Relaxed surfaces of UIn3 (Pm-3m)

Miller indices refer to the conventional cell with roughly a = 4.7 Å. A slab's termination, or an adsorbate's site, needn't be the most stable one. Unless it was free, the lattice is the bulk crystal's, which may come from another functional.

A (111) slab (12 In and 4 U atoms), relaxed in RPBE:
16
Lattice="6.6391 0 0 -3.3196 5.7496 0 0 0 23.5512" pbc="T T F"
In 3.32 0.045 7.542
In 1.699 2.852 7.542
In 4.94 2.852 7.542
U 0 0 7.845
In 1.695 0.978 10.42
In 4.944 0.978 10.42
U 0 3.833 10.366
In 3.32 3.793 10.42
In 0 1.957 13.131
In -1.625 4.771 13.131
In 1.625 4.771 13.131
U 3.32 1.917 13.185
U 0 0 15.706
In -1.62 2.898 16.009
In 1.62 2.898 16.009
In 0 5.704 16.009

A (111) slab with H added as an adsorbate (1 H, 12 In and 4 U atoms, net moment 0.1 μB), relaxed in RPBE with the first 8 atoms held:
17
Lattice="6.6391 0 0 -3.3196 5.7496 0 0 0 23.5512" pbc="T T F"
In 3.32 0.045 6.292
In 1.699 2.852 6.292
In 4.94 2.852 6.292
U 0 0 6.595
U 0 3.833 9.116
In 1.695 0.978 9.17
In 4.944 0.978 9.17
In 3.32 3.793 9.17
In 1.666 4.795 11.848
U 3.303 1.907 11.928
In -0.012 1.956 11.912
In -1.632 4.761 11.912
U 0.027 0.015 14.524
In 1.6 2.92 14.76
In 4.954 2.86 14.755
In 0.009 5.675 14.76
H 1.587 0.916 15.789

A (111) slab with CO added as an adsorbate (1 C, 12 In, 1 O and 4 U atoms, net moment 0.3 μB), relaxed in RPBE with the first 8 atoms held:
18
Lattice="6.6391 0 0 -3.3196 5.7496 0 0 0 23.5512" pbc="T T F"
In 3.32 0.045 6.292
In 1.699 2.852 6.292
In 4.94 2.852 6.292
U 0 0 6.595
U 0 3.833 9.116
In 1.695 0.978 9.17
In 4.944 0.978 9.17
In 3.32 3.793 9.17
In 0 1.968 11.867
In -1.616 4.766 11.867
In 1.616 4.766 11.867
U 3.32 1.917 12.011
U 0.001 0 14.445
In -1.61 2.903 14.825
In 1.611 2.903 14.825
In 0 5.692 14.825
C -3.309 5.746 16.876
O -3.305 5.745 18.037
